Relaxed point defects in InCdLiI4 (Pnma)

Each is one defect in a periodic cell, named by the atoms that it adds and removes. Nearby atoms may have rearranged, and its site needn't be the most stable one. Unless it was free, the lattice is the bulk crystal's, which may come from another functional.

Cd in place of one I atom (Cd13I47In12Li12, charge +3), relaxed in r2SCAN:
84
Lattice="0 -12.9808 0 -13.6748 0 0 0 0 -16.7207" pbc="T T T"
I -5.179 -11.895 -16.289
I -5.073 -7.579 -16.227
I -5.073 -3.236 -16.23
I -1.237 -11.916 -15.49
Li -12.906 -9.889 -15.405
Li -12.891 -0.945 -15.41
Cd -8.029 -11.882 -15.298
I -1.075 -7.668 -15.336
Li -13.124 -5.427 -15.332
I -1.066 -3.176 -15.342
Cd -7.823 -7.51 -15.06
Cd -7.825 -3.293 -15.06
I -10.95 -11.886 -14.463
I -10.561 -7.652 -13.756
In -3.185 -5.42 -13.773
I -10.56 -3.122 -13.76
In -3.167 -9.78 -13.741
In -3.143 -1.076 -13.743
I -7.053 -9.826 -13.253
I -7.056 -0.958 -13.266
I -6.998 -5.397 -13.142
I -0.235 -5.42 -11.881
I -0.334 -9.852 -11.81
I -0.317 -1.028 -11.817
In -9.493 -9.394 -11.559
In -9.524 -1.341 -11.581
Cd -10.788 -11.845 -11.414
In -10.217 -5.384 -11.129
I -3.883 -7.584 -10.94
I -3.865 -3.319 -10.94
I -4.132 -11.97 -10.78
Cd -1.064 -7.567 -9.996
Li -5.667 -5.466 -10.049
Cd -1.053 -3.277 -9.963
Cd -1.292 -11.951 -9.922
I -8.009 -7.653 -9.812
I -7.957 -3.03 -9.816
Li -5.155 -1.314 -9.537
Li -4.424 -9.688 -9.212
I -11.973 -7.665 -8.837
I -11.94 -3.194 -8.831
I -12 -11.896 -8.723
I -1.796 -9.748 -7.923
I -1.669 -5.434 -7.931
I -1.731 -1.124 -7.887
I -5.86 -5.398 -7.212
I -5.849 -9.75 -6.913
I -5.818 -1.058 -6.91
Cd -12.54 -5.422 -6.775
Li -7.844 -7.545 -6.737
Li -7.841 -3.245 -6.685
Cd -12.412 -9.671 -6.622
Cd -12.539 -1.17 -6.648
Li -7.697 -11.922 -6.085
I -9.748 -5.418 -5.893
I -9.732 -1.103 -5.757
I -9.66 -9.717 -5.725
In -3.606 -11.893 -5.305
In -3.733 -7.516 -5.318
In -3.698 -3.305 -5.315
I -13.368 -11.887 -4.931
I -13.393 -7.558 -4.888
I -13.387 -3.308 -4.861
I -6.558 -7.518 -3.452
I -6.556 -3.284 -3.458
I -6.562 -11.9 -3.434
In -10.524 -7.532 -2.983
In -10.512 -3.278 -3.01
In -10.513 -11.909 -2.915
I -2.918 -9.714 -2.592
I -2.917 -1.104 -2.591
I -2.883 -5.412 -2.48
Li -1.012 -11.902 -1.645
Cd -5.692 -9.691 -1.614
Cd -5.682 -5.405 -1.582
Cd -5.692 -1.119 -1.609
I -12.608 -9.74 -1.453
Li -0.996 -7.575 -1.534
Li -0.997 -3.251 -1.538
I -12.611 -1.09 -1.458
I -12.612 -5.418 -1.324
I -8.564 -9.637 -0.431
I -8.56 -1.16 -0.427
I -8.568 -5.399 -0.309

Cd in place of one I atom (Cd13I47In12Li12, charge -1), relaxed in r2SCAN:
84
Lattice="0 -12.9808 0 -13.6748 0 0 0 0 -16.7207" pbc="T T T"
I -5.086 -3.125 -16.383
I -5.279 -7.5 -16.305
I -5.076 -11.778 -15.775
I -1.113 -11.937 -15.361
I -1.164 -7.569 -15.442
I -1.079 -3.283 -15.379
Li -12.752 -5.408 -15.28
Li -12.777 -9.749 -15.203
Cd -8.05 -3.008 -15.249
Li -12.68 -1.033 -15.128
Cd -7.954 -11.764 -15.049
Cd -8.129 -7.387 -14.997
I -10.835 -3.165 -14.215
I -10.823 -11.835 -14.093
I -10.966 -7.43 -14.058
In -3.31 -9.689 -13.758
In -3.175 -5.382 -13.844
In -3.373 -1.045 -13.798
I -7.213 -5.239 -13.282
I -7.235 -1.065 -13.171
I -7.277 -9.57 -13.133
I -0.43 -5.427 -11.853
I -0.366 -9.747 -11.831
I -0.383 -1.097 -11.843
In -10.072 -1.082 -11.386
In -10.082 -9.704 -11.32
In -10.051 -5.332 -11.344
I -4.013 -11.907 -10.917
I -4.042 -7.594 -10.817
I -4.028 -3.261 -10.838
Cd -1.221 -11.927 -9.983
Cd -1.24 -7.617 -9.969
Cd -1.223 -3.248 -9.972
Li -5.883 -5.41 -9.93
Li -5.895 -1.118 -9.855
I -7.955 -11.893 -9.767
Li -5.921 -9.705 -9.748
I -7.987 -7.551 -9.701
I -7.973 -3.24 -9.713
I -11.988 -11.918 -8.891
I -12.008 -7.601 -8.914
I -11.984 -3.252 -8.943
I -1.728 -9.796 -7.866
I -1.684 -5.45 -7.887
I -1.691 -1.107 -7.859
I -5.665 -5.474 -7.132
Li -7.872 -11.974 -6.983
I -5.738 -1.139 -7.005
I -5.793 -9.873 -6.864
Li -7.762 -7.627 -6.863
Cd -12.442 -5.452 -6.854
Li -7.723 -3.295 -6.887
Cd -12.531 -9.78 -6.8
Cd -12.446 -1.118 -6.814
I -9.717 -9.753 -5.935
I -9.655 -5.444 -5.938
I -9.64 -1.104 -5.893
In -3.612 -3.412 -5.578
In -3.708 -7.755 -5.271
I -13.188 -3.329 -4.954
I -13.244 -11.967 -4.908
I -13.318 -7.609 -4.932
In -3.804 -12.177 -4.832
I -6.749 -7.213 -3.714
I -6.51 -3.367 -3.66
In -10.496 -7.629 -3.14
In -10.404 -3.264 -3.024
In -10.512 -11.889 -2.882
I -2.192 -1.44 -2.782
I -2.681 -9.934 -2.643
I -2.9 -5.563 -2.566
Cd -5.585 -11.74 -2.179
Cd -5.087 -1.354 -2.159
Cd -6.432 -9.308 -1.808
Li -1.034 -7.697 -1.574
Cd -5.676 -5.341 -1.583
Li -0.867 -11.96 -1.535
I -12.59 -9.778 -1.365
I -12.53 -5.482 -1.425
Li -0.75 -3.398 -1.432
I -12.343 -1.099 -1.267
I -8.577 -5.228 -0.477
I -8.42 -0.803 -0.472
I -8.932 -9.476 -0.186

Cd in place of one I atom (Cd13I47In12Li12, charge -3), relaxed in r2SCAN:
84
Lattice="0 -12.9808 0 -13.6748 0 0 0 0 -16.7207" pbc="T T T"
I -5.143 -7.554 -16.284
I -5.141 -3.276 -16.268
I -4.998 -11.891 -15.763
I -1.013 -11.9 -15.361
I -1.041 -7.559 -15.403
I -1.054 -3.277 -15.398
Li -12.708 -5.414 -15.261
Li -12.655 -9.749 -15.208
Li -12.665 -1.08 -15.176
Cd -7.935 -7.585 -15.117
Cd -7.932 -3.22 -15.123
Cd -7.867 -11.898 -14.998
I -10.811 -7.546 -14.164
I -10.806 -3.26 -14.175
I -10.747 -11.9 -14.035
In -3.364 -5.408 -14.045
In -3.327 -9.715 -13.816
In -3.351 -1.098 -13.834
I -7.22 -5.404 -13.213
I -7.178 -9.663 -13.065
I -7.177 -1.158 -13.078
I -0.42 -5.412 -11.865
I -0.353 -1.102 -11.853
I -0.361 -9.713 -11.849
In -10.063 -9.705 -11.333
In -10.066 -5.4 -11.342
In -10.057 -1.111 -11.332
I -4.002 -11.903 -10.94
I -4.054 -3.26 -10.855
I -4.052 -7.562 -10.841
Cd -1.209 -11.903 -10.011
Cd -1.245 -7.559 -9.982
Cd -1.248 -3.257 -9.994
Li -5.973 -9.662 -9.892
Li -5.954 -1.148 -9.86
Li -5.857 -5.412 -9.837
I -8.014 -11.905 -9.725
I -8.015 -7.506 -9.674
I -8.002 -3.302 -9.661
I -12.016 -11.898 -8.904
I -12.014 -7.56 -8.901
I -11.995 -3.253 -8.903
I -1.736 -9.731 -7.911
I -1.668 -5.408 -7.876
I -1.729 -1.087 -7.916
I -5.81 -9.713 -7.084
I -5.579 -5.411 -7.056
I -5.771 -1.105 -7.053
Li -7.677 -11.915 -6.848
Cd -12.586 -9.728 -6.804
Li -7.56 -7.458 -6.772
Cd -12.473 -5.407 -6.822
Li -7.539 -3.341 -6.774
Cd -12.565 -1.092 -6.814
I -9.804 -9.726 -5.917
I -9.671 -5.403 -5.923
I -9.775 -1.087 -5.921
In -3.735 -7.81 -5.053
In -3.679 -3.079 -5.061
I -13.411 -11.91 -4.967
I -13.285 -7.536 -4.93
I -13.264 -3.275 -4.921
In -4.587 -11.846 -4.185
Cd -7.506 -11.835 -3.672
I -6.692 -7.451 -3.619
I -6.642 -3.345 -3.587
In -10.507 -11.908 -3.283
In -10.33 -7.575 -3.067
In -10.331 -3.246 -3.067
I -2.952 -5.436 -2.588
I -2.387 -1.211 -2.463
I -2.363 -9.656 -2.445
Cd -5.691 -10.194 -1.968
Cd -5.693 -0.572 -2.03
Cd -5.744 -5.415 -1.673
Li -0.82 -11.927 -1.57
Li -0.689 -7.695 -1.479
Li -0.68 -3.121 -1.468
I -12.539 -5.41 -1.417
I -12.293 -9.755 -1.317
I -12.297 -1.078 -1.29
I -8.576 -5.394 -0.449
I -8.501 -9.771 -0.274
I -8.482 -1.038 -0.289

Cd in place of one I atom (Cd13I47In12Li12, charge +2, atomic moments summing to 0.6 μB), relaxed in r2SCAN:
84
Lattice="0 -12.9808 0 -13.6748 0 0 0 0 -16.7207" pbc="T T T"
I -5.161 -11.881 -16.238
I -5.104 -7.557 -16.162
I -5.128 -3.213 -16.195
I -1.185 -11.938 -15.458
Li -12.847 -9.786 -15.387
Li -12.755 -1.118 -15.393
I -1.08 -7.629 -15.292
I -1.145 -3.235 -15.337
Cd -7.999 -11.867 -15.242
Li -12.779 -5.389 -15.166
Cd -7.986 -3.217 -15.17
Cd -7.936 -7.52 -15.097
I -10.947 -11.863 -14.704
I -10.851 -3.201 -14.373
I -10.714 -7.569 -14.013
In -3.172 -9.793 -13.816
In -3.178 -1.097 -13.815
In -3.125 -5.428 -13.748
I -7.343 -0.988 -13.258
I -7.205 -9.774 -13.232
I -7.162 -5.324 -13.226
I -0.216 -5.439 -11.853
I -0.292 -9.92 -11.787
I -0.309 -1.037 -11.788
Cd -11.283 -11.878 -11.683
In -10.024 -1.574 -11.559
In -9.784 -9.348 -11.506
In -9.954 -5.204 -11.315
I -3.85 -7.587 -10.898
I -3.807 -3.338 -10.905
I -4.098 -12.021 -10.777
Cd -1.051 -7.556 -9.945
Li -5.788 -5.396 -9.898
Cd -1.017 -3.319 -9.915
Cd -1.287 -11.985 -9.831
I -8.016 -7.487 -9.822
I -7.784 -3.034 -9.697
Li -5.333 -1.392 -9.599
Li -4.41 -9.735 -9.246
I -11.959 -7.665 -8.826
I -11.897 -3.217 -8.784
I -11.933 -11.896 -8.596
I -1.787 -9.767 -7.91
I -1.636 -5.439 -7.873
I -1.684 -1.143 -7.84
I -5.73 -5.424 -7.066
I -5.864 -9.746 -6.968
Li -7.835 -7.513 -6.89
I -5.745 -1.02 -6.888
Cd -12.466 -5.44 -6.757
Li -7.79 -3.251 -6.819
Cd -12.371 -9.728 -6.569
Cd -12.494 -1.131 -6.595
Li -7.676 -11.929 -6.069
I -9.667 -5.421 -5.896
I -9.621 -9.707 -5.658
I -9.684 -1.111 -5.695
In -3.603 -11.866 -5.269
In -3.715 -7.566 -5.313
In -3.663 -3.27 -5.3
I -13.348 -7.574 -4.88
I -13.395 -11.896 -4.821
I -13.334 -3.32 -4.84
I -6.476 -7.526 -3.452
I -6.484 -3.275 -3.476
I -6.48 -11.865 -3.437
In -10.49 -3.307 -2.967
In -10.517 -11.911 -2.88
In -10.501 -7.512 -2.942
I -2.869 -9.707 -2.482
I -2.85 -5.408 -2.467
I -2.871 -1.091 -2.55
Li -0.968 -11.907 -1.608
Cd -5.649 -9.656 -1.564
Cd -5.645 -5.39 -1.571
Cd -5.651 -1.117 -1.603
Li -0.986 -7.548 -1.46
Li -0.978 -3.288 -1.5
I -12.591 -9.699 -1.434
I -12.6 -1.129 -1.45
I -12.595 -5.431 -1.275
I -8.524 -1.095 -0.558
I -8.521 -9.646 -0.494
I -8.511 -5.417 -0.449

Cd in place of one I atom (Cd13I47In12Li12, charge -2, atomic moments summing to 0.5 μB), relaxed in r2SCAN:
84
Lattice="0 -12.9808 0 -13.6748 0 0 0 0 -16.7207" pbc="T T T"
I -5.129 -7.554 -16.222
I -5.125 -3.271 -16.22
I -4.997 -11.899 -15.669
I -1.031 -7.554 -15.411
I -1.038 -3.276 -15.418
I -1.012 -11.905 -15.342
Li -12.683 -5.412 -15.293
Li -12.664 -9.741 -15.21
Cd -7.912 -3.222 -15.16
Li -12.668 -1.085 -15.207
Cd -7.915 -7.579 -15.15
Cd -7.9 -11.894 -14.988
I -10.771 -3.245 -14.26
I -10.771 -7.559 -14.24
I -10.751 -11.897 -14.081
In -3.356 -5.413 -14
In -3.272 -9.689 -13.766
In -3.273 -1.137 -13.775
I -7.225 -5.4 -13.208
I -7.203 -9.657 -13.098
I -7.206 -1.163 -13.104
I -0.399 -5.405 -11.854
I -0.331 -9.719 -11.842
I -0.329 -1.112 -11.843
In -10.059 -9.69 -11.359
In -10.016 -5.4 -11.368
In -10.049 -1.136 -11.359
I -3.987 -11.904 -10.936
I -4.044 -7.56 -10.822
I -4.045 -3.261 -10.828
Cd -1.195 -11.905 -10.01
Cd -1.227 -7.557 -9.984
Cd -1.231 -3.264 -9.987
Li -5.948 -9.668 -9.883
Li -5.932 -1.148 -9.861
I -7.985 -11.907 -9.76
Li -5.851 -5.414 -9.8
I -7.995 -7.518 -9.653
I -7.984 -3.294 -9.636
I -11.998 -11.901 -8.903
I -11.996 -7.54 -8.889
I -11.99 -3.268 -8.884
I -1.738 -9.737 -7.912
I -1.684 -5.407 -7.868
I -1.729 -1.088 -7.918
Li -7.755 -11.914 -6.951
I -5.791 -9.729 -7.035
I -5.639 -5.415 -6.966
I -5.766 -1.091 -7.013
Cd -12.591 -9.725 -6.824
Li -7.623 -7.507 -6.778
Cd -12.49 -5.406 -6.801
Li -7.606 -3.305 -6.77
Cd -12.581 -1.09 -6.819
I -9.795 -9.713 -5.946
I -9.669 -5.407 -5.869
I -9.783 -1.088 -5.931
In -3.677 -7.679 -5.135
In -3.646 -3.157 -5.123
I -13.403 -11.899 -4.938
I -13.302 -7.555 -4.902
I -13.292 -3.258 -4.893
In -4.518 -11.893 -4.458
Cd -7.56 -11.836 -3.866
I -6.515 -7.6 -3.485
I -6.497 -3.221 -3.484
In -10.569 -11.898 -3.227
In -10.384 -7.578 -3.06
In -10.384 -3.241 -3.062
I -2.891 -5.421 -2.557
I -2.589 -9.689 -2.404
I -2.581 -1.148 -2.431
Cd -5.671 -0.394 -1.893
Cd -5.655 -10.406 -1.843
Cd -5.697 -5.412 -1.633
Li -0.892 -11.914 -1.51
Li -0.783 -7.669 -1.495
Li -0.772 -3.151 -1.503
I -12.387 -9.756 -1.354
I -12.523 -5.413 -1.439
I -12.382 -1.066 -1.349
I -8.539 -5.398 -0.498
I -8.45 -9.798 -0.36
I -8.436 -0.998 -0.377

Cd in place of one Li atom (Cd13I48In12Li11, charge +1), loosely relaxed in r2SCAN:
84
Lattice="0 -12.9808 0 -13.6748 0 0 0 0 -16.7207" pbc="T T T"
I -5.155 -11.903 -16.237
I -5.15 -7.572 -16.231
I -5.149 -3.252 -16.234
I -1.107 -7.569 -15.352
I -1.118 -11.902 -15.336
I -1.106 -3.252 -15.349
Li -12.705 -9.742 -15.228
Li -12.71 -5.409 -15.227
Li -12.703 -1.08 -15.23
Cd -8.014 -11.901 -15.123
Cd -8.008 -7.573 -15.125
Cd -8.008 -3.247 -15.127
I -10.834 -11.901 -14.223
I -10.828 -7.575 -14.239
I -10.825 -3.244 -14.239
In -3.172 -9.731 -13.73
In -3.165 -5.414 -13.704
In -3.17 -1.095 -13.728
I -7.195 -5.41 -13.255
I -7.207 -9.743 -13.235
I -7.206 -1.081 -13.244
I -0.368 -9.737 -11.83
I -0.351 -5.409 -11.819
I -0.369 -1.084 -11.824
In -10.107 -9.666 -11.468
In -10.106 -1.165 -11.464
In -9.974 -5.416 -11.346
I -4.028 -11.901 -10.866
I -3.985 -7.563 -10.841
I -3.982 -3.259 -10.839
Cd -1.224 -11.9 -9.958
Li -5.82 -9.692 -9.911
Cd -1.181 -7.569 -9.942
Cd -1.181 -3.254 -9.941
Li -5.813 -1.133 -9.906
I -7.974 -11.902 -9.806
Li -5.848 -5.414 -9.835
I -7.942 -7.585 -9.745
I -7.94 -3.245 -9.75
I -11.989 -11.898 -8.872
I -11.971 -7.596 -8.858
I -11.973 -3.23 -8.867
I -1.736 -9.744 -7.864
I -1.732 -1.084 -7.869
I -1.667 -5.41 -7.838
I -5.711 -9.768 -7.001
I -5.692 -5.408 -6.981
I -5.707 -1.051 -7.003
Cd -7.845 -11.894 -6.899
Li -7.817 -7.486 -6.917
Li -7.799 -3.326 -6.925
Cd -12.552 -9.754 -6.814
Cd -12.478 -5.414 -6.783
Cd -12.551 -1.068 -6.827
I -9.664 -9.728 -5.901
I -9.676 -5.408 -5.87
I -9.651 -1.093 -5.917
In -3.628 -7.549 -5.274
In -3.622 -3.269 -5.275
In -3.544 -11.897 -5.245
I -13.283 -11.904 -4.901
I -13.262 -7.605 -4.9
I -13.258 -3.215 -4.907
I -6.472 -11.898 -3.476
I -6.472 -7.577 -3.474
I -6.473 -3.237 -3.477
In -10.528 -11.9 -2.88
In -10.506 -7.554 -2.913
In -10.501 -3.261 -2.931
I -2.849 -9.74 -2.481
I -2.852 -5.409 -2.523
I -2.847 -1.077 -2.482
Cd -5.674 -9.732 -1.58
Cd -5.678 -5.409 -1.588
Cd -5.675 -1.087 -1.58
Li -0.996 -7.584 -1.463
Li -0.998 -3.231 -1.46
Li -1 -11.9 -1.441
I -12.565 -9.741 -1.359
I -12.567 -5.404 -1.384
I -12.566 -1.08 -1.36
I -8.537 -9.735 -0.493
I -8.544 -5.403 -0.505
I -8.537 -1.083 -0.492

Cd in place of one In atom (Cd13I48In11Li12, charge +1), loosely relaxed in r2SCAN:
84
Lattice="0 -12.9808 0 -13.6748 0 0 0 0 -16.7207" pbc="T T T"
I -5.149 -11.91 -16.165
I -5.156 -7.576 -16.205
I -5.145 -3.265 -16.208
I -1.084 -11.889 -15.365
Li -12.636 -9.729 -15.262
I -1.104 -7.566 -15.319
I -1.101 -3.24 -15.317
Li -12.632 -1.082 -15.262
Li -12.628 -5.408 -15.231
Cd -8 -11.908 -15.086
Cd -7.999 -7.569 -15.113
Cd -7.995 -3.262 -15.114
I -10.82 -11.902 -14.194
I -10.824 -7.571 -14.229
I -10.823 -3.252 -14.231
In -3.156 -9.707 -13.895
In -3.146 -1.097 -13.894
In -3.233 -5.403 -13.719
I -7.197 -9.726 -13.201
I -7.224 -5.416 -13.214
I -7.196 -1.105 -13.2
I -0.36 -9.69 -11.851
I -0.353 -1.112 -11.852
I -0.375 -5.401 -11.81
In -10.049 -9.729 -11.405
In -10.069 -5.405 -11.423
In -10.044 -1.093 -11.394
I -4.032 -7.572 -10.855
I -4.033 -3.239 -10.855
I -3.961 -11.896 -10.821
Cd -0.828 -11.891 -10.046
Li -6.071 -9.612 -10.015
Cd -1.255 -7.543 -9.967
Cd -1.256 -3.256 -9.962
Li -6.066 -1.205 -10.002
I -7.931 -11.9 -9.766
I -8.026 -7.539 -9.708
Li -5.861 -5.408 -9.732
I -8.022 -3.278 -9.7
I -11.818 -11.885 -8.829
I -12.076 -7.601 -8.821
I -12.066 -3.209 -8.824
Cd -3.911 -11.885 -7.896
I -1.676 -9.85 -7.862
I -1.784 -5.404 -7.862
I -1.665 -0.961 -7.87
I -5.631 -9.791 -7.09
I -5.617 -1.007 -7.086
Li -7.836 -11.898 -6.907
Li -8.014 -7.315 -6.905
I -5.792 -5.406 -6.909
Li -8.021 -3.503 -6.897
Cd -12.646 -5.401 -6.754
Cd -12.279 -9.715 -6.674
Cd -12.281 -1.088 -6.685
I -9.499 -1.126 -5.858
I -9.5 -9.687 -5.849
I -9.83 -5.41 -5.837
In -3.58 -7.654 -5.134
In -3.577 -3.171 -5.136
I -13.145 -11.894 -4.911
I -13.339 -7.606 -4.88
I -13.331 -3.202 -4.877
I -6.474 -7.603 -3.455
I -6.471 -3.229 -3.452
I -6.455 -11.907 -3.431
In -10.332 -11.899 -2.903
In -10.537 -7.565 -2.876
In -10.528 -3.248 -2.884
I -2.862 -5.423 -2.496
I -2.825 -9.726 -2.406
I -2.821 -1.106 -2.405
Cd -5.649 -9.783 -1.6
Cd -5.679 -5.42 -1.594
Cd -5.643 -1.055 -1.598
Li -1.031 -11.903 -1.503
I -12.535 -9.749 -1.369
Li -1.02 -7.649 -1.43
I -12.595 -5.398 -1.356
Li -1.012 -3.173 -1.428
I -12.533 -1.063 -1.368
I -8.533 -5.415 -0.492
I -8.527 -9.742 -0.438
I -8.521 -1.092 -0.439

In in place of one I atom (Cd12I47In13Li12, charge +2), relaxed in r2SCAN:
84
Lattice="0 -12.9808 0 -13.6748 0 0 0 0 -16.7207" pbc="T T T"
I -5.164 -11.873 -16.258
I -5.17 -3.228 -16.19
I -5.151 -7.558 -16.144
I -1.167 -11.914 -15.432
I -1.172 -3.211 -15.393
Li -12.825 -1.053 -15.423
Li -12.782 -9.791 -15.306
I -1.104 -7.625 -15.34
Li -12.857 -5.401 -15.26
Cd -8.043 -11.862 -15.184
Cd -7.999 -7.558 -15.054
Cd -8.066 -3.256 -15.142
I -10.902 -11.912 -14.233
I -10.912 -3.209 -14.221
I -10.787 -7.572 -14.04
In -3.331 -1.068 -13.959
In -3.207 -9.766 -13.77
In -3.143 -5.424 -13.785
I -7.197 -1.04 -13.288
I -7.22 -9.794 -13.196
I -7.193 -5.333 -13.205
I -0.266 -5.424 -11.881
I -0.44 -1.071 -11.902
I -0.39 -9.834 -11.821
In -11.009 -1.217 -11.758
In -10.144 -9.659 -11.525
In -9.921 -5.386 -11.306
I -3.862 -7.547 -10.912
I -3.878 -3.334 -10.928
I -4.192 -11.93 -10.702
In -8.403 -12.879 -10.589
Cd -1.047 -7.579 -9.964
Cd -1.295 -11.87 -9.87
Li -5.689 -5.53 -9.854
Cd -1.101 -3.337 -9.936
I -7.875 -7.615 -9.795
Li -5.439 -9.46 -9.682
I -7.85 -2.847 -9.708
Li -5.139 -1.374 -9.479
I -11.888 -11.922 -8.861
I -11.899 -7.613 -8.892
I -11.911 -3.204 -8.942
I -1.665 -9.718 -7.856
I -1.621 -5.442 -7.875
I -1.675 -1.109 -7.932
I -5.763 -9.726 -6.954
I -5.736 -5.336 -7.043
Li -7.824 -7.524 -6.942
Cd -12.444 -9.753 -6.761
Cd -12.463 -5.458 -6.773
Li -7.78 -3.163 -6.842
Cd -12.404 -1.074 -6.786
I -5.693 -0.968 -6.832
Li -7.65 -11.835 -6.054
I -9.671 -5.391 -5.964
I -9.667 -9.705 -5.825
I -9.627 -1.071 -5.828
In -3.534 -11.83 -5.27
In -3.718 -7.517 -5.302
In -3.659 -3.243 -5.252
I -13.279 -3.249 -4.978
I -13.299 -11.914 -4.933
I -13.312 -7.592 -4.911
I -6.507 -3.243 -3.454
I -6.495 -11.843 -3.422
I -6.509 -7.536 -3.446
In -10.519 -7.543 -3.028
In -10.501 -3.282 -3.041
In -10.533 -11.884 -2.949
I -2.876 -9.684 -2.478
I -2.889 -1.058 -2.515
I -2.89 -5.394 -2.45
Li -0.987 -11.876 -1.558
Cd -5.665 -9.647 -1.551
Cd -5.693 -5.399 -1.554
Cd -5.688 -1.098 -1.579
Li -0.982 -7.556 -1.495
Li -1.007 -3.258 -1.528
I -12.6 -1.095 -1.47
I -12.572 -9.727 -1.401
I -12.611 -5.4 -1.363
I -8.567 -9.691 -0.455
I -8.58 -1.083 -0.477
I -8.573 -5.405 -0.423

In in place of one I atom (Cd12I47In13Li12, charge -2), relaxed in r2SCAN:
84
Lattice="0 -12.9808 0 -13.6748 0 0 0 0 -16.7207" pbc="T T T"
I -5.254 -7.534 -16.266
I -5.24 -3.277 -16.261
I -5.111 -11.877 -15.646
I -1.139 -7.554 -15.458
I -1.14 -3.273 -15.469
I -1.134 -11.908 -15.386
Li -12.77 -5.414 -15.342
Li -12.752 -9.752 -15.158
Li -12.746 -1.068 -15.157
Cd -8.084 -7.552 -15.077
Cd -8.083 -3.221 -15.092
Cd -7.983 -11.886 -14.934
I -10.918 -3.276 -14.161
I -10.916 -7.527 -14.14
I -10.851 -11.895 -14.002
In -3.22 -5.401 -13.919
In -3.318 -9.722 -13.772
In -3.336 -1.091 -13.796
I -7.27 -5.392 -13.219
I -7.261 -9.629 -13.077
I -7.26 -1.166 -13.071
I -0.338 -9.735 -11.861
I -0.405 -5.414 -11.851
I -0.351 -1.099 -11.867
In -10.091 -9.684 -11.3
In -10.041 -5.398 -11.272
In -10.082 -1.132 -11.301
I -3.991 -11.902 -10.933
I -4.049 -7.55 -10.858
I -4.057 -3.272 -10.863
Cd -1.189 -11.91 -10.013
Cd -1.227 -7.574 -9.976
Cd -1.235 -3.258 -9.976
Li -5.925 -9.663 -9.91
Li -5.875 -5.407 -9.864
Li -5.923 -1.151 -9.897
I -7.972 -11.898 -9.76
I -7.984 -7.532 -9.648
I -7.983 -3.278 -9.634
I -11.96 -11.908 -8.902
I -11.941 -7.552 -8.882
I -11.944 -3.271 -8.883
I -1.655 -9.708 -7.951
I -1.683 -5.421 -7.865
I -1.656 -1.129 -7.946
I -5.71 -9.752 -7.065
I -5.671 -5.41 -7.07
I -5.703 -1.058 -7.054
Li -7.745 -11.9 -6.982
Cd -12.411 -9.728 -6.806
Li -7.678 -7.523 -6.752
Cd -12.482 -5.416 -6.789
Cd -12.411 -1.104 -6.807
Li -7.672 -3.293 -6.737
I -9.602 -9.739 -5.884
I -9.605 -1.09 -5.875
I -9.685 -5.414 -5.838
In -3.499 -11.899 -5.627
In -3.748 -7.629 -5.225
In -3.723 -3.197 -5.228
I -13.158 -11.907 -4.92
I -13.262 -7.598 -4.916
I -13.251 -3.244 -4.92
I -6.658 -7.459 -3.621
I -6.637 -3.328 -3.608
In -5.415 -11.871 -3.387
In -10.424 -7.588 -3.023
In -10.402 -3.243 -3.034
In -10.529 -11.899 -2.854
I -2.527 -9.749 -2.754
I -2.477 -1.121 -2.787
I -2.959 -5.424 -2.507
Cd -5.809 -5.402 -1.691
Li -0.958 -11.916 -1.623
Cd -5.881 -9.858 -1.566
Li -0.98 -7.649 -1.599
Li -0.949 -3.191 -1.61
Cd -5.771 -0.926 -1.557
I -12.607 -5.418 -1.477
I -12.489 -9.762 -1.316
I -12.46 -1.066 -1.306
I -8.646 -5.392 -0.466
I -8.718 -9.742 -0.223
I -8.668 -1.022 -0.244

In in place of one I atom (Cd12I47In13Li12, charge -4), loosely relaxed in r2SCAN:
84
Lattice="0 -12.9808 0 -13.6748 0 0 0 0 -16.7207" pbc="T T T"
I -5.246 -7.653 -16.36
I -5.24 -3.358 -16.273
I -5.125 -11.971 -15.748
I -1.214 -7.558 -15.365
I -1.209 -3.295 -15.36
I -1.176 -11.863 -15.334
Li -12.809 -5.429 -15.277
Li -12.797 -9.695 -15.189
Cd -8.07 -7.654 -15.199
Cd -8.018 -3.35 -14.978
Li -12.847 -1.127 -15.039
Cd -7.986 -11.938 -14.898
I -10.932 -7.59 -14.152
I -10.951 -3.338 -14.013
I -10.84 -11.931 -13.899
In -3.399 -5.423 -13.938
In -3.368 -9.754 -13.833
In -3.37 -1.09 -13.787
I -7.268 -5.515 -13.192
I -7.236 -9.667 -13.078
I -7.187 -1.17 -12.981
I -0.406 -9.717 -11.862
I -0.392 -1.088 -11.876
I -0.48 -5.438 -11.821
In -10.12 -9.702 -11.276
In -10.153 -5.448 -11.265
In -10.093 -1.122 -11.234
I -4.007 -11.905 -10.948
I -4.077 -7.551 -10.873
I -4.065 -3.281 -10.88
Cd -1.217 -11.879 -10.001
Li -5.995 -9.636 -9.981
Li -5.994 -1.161 -9.987
Cd -1.257 -7.584 -9.899
Li -5.897 -5.433 -9.855
Cd -1.244 -3.257 -9.941
I -7.997 -11.865 -9.739
I -8.023 -7.53 -9.655
I -8.007 -3.353 -9.696
I -12.015 -11.88 -8.951
I -11.996 -3.281 -8.912
I -12.004 -7.557 -8.848
I -1.676 -9.739 -7.885
I -1.695 -1.08 -7.928
I -1.675 -5.397 -7.797
I -5.66 -9.659 -7.184
I -5.656 -1.102 -7.187
I -5.64 -5.403 -7.073
Li -7.655 -11.842 -6.857
Li -7.654 -3.333 -6.781
Cd -12.503 -1.065 -6.785
Cd -12.413 -9.744 -6.741
Li -7.736 -7.516 -6.74
Cd -12.462 -5.376 -6.733
I -9.561 -1.103 -6.39
I -9.622 -9.7 -5.931
I -9.676 -5.405 -5.917
In -3.54 -11.867 -5.383
In -3.742 -7.62 -5.159
In -3.725 -3.155 -5.174
I -13.09 -11.913 -4.908
I -13.304 -7.562 -4.902
I -13.235 -3.189 -4.9
In -6.23 -11.685 -4.044
I -6.687 -7.432 -3.64
I -6.685 -3.329 -3.649
In -8.791 -12.793 -3.385
In -10.531 -7.518 -2.916
In -10.213 -2.468 -2.725
I -2.564 -9.672 -2.598
I -3.009 -5.387 -2.562
I -2.628 -1.105 -2.574
Cd -5.775 -0.553 -1.942
Cd -5.811 -10.092 -1.802
Cd -5.836 -5.398 -1.686
Li -0.827 -11.824 -1.64
Li -0.806 -7.731 -1.479
Li -0.844 -3.069 -1.497
I -12.704 -5.422 -1.379
I -12.464 -9.712 -1.253
I -12.565 -1.012 -1.129
I -8.685 -5.469 -0.438
I -8.706 -9.905 -0.232
I -8.715 -1.208 -0.042
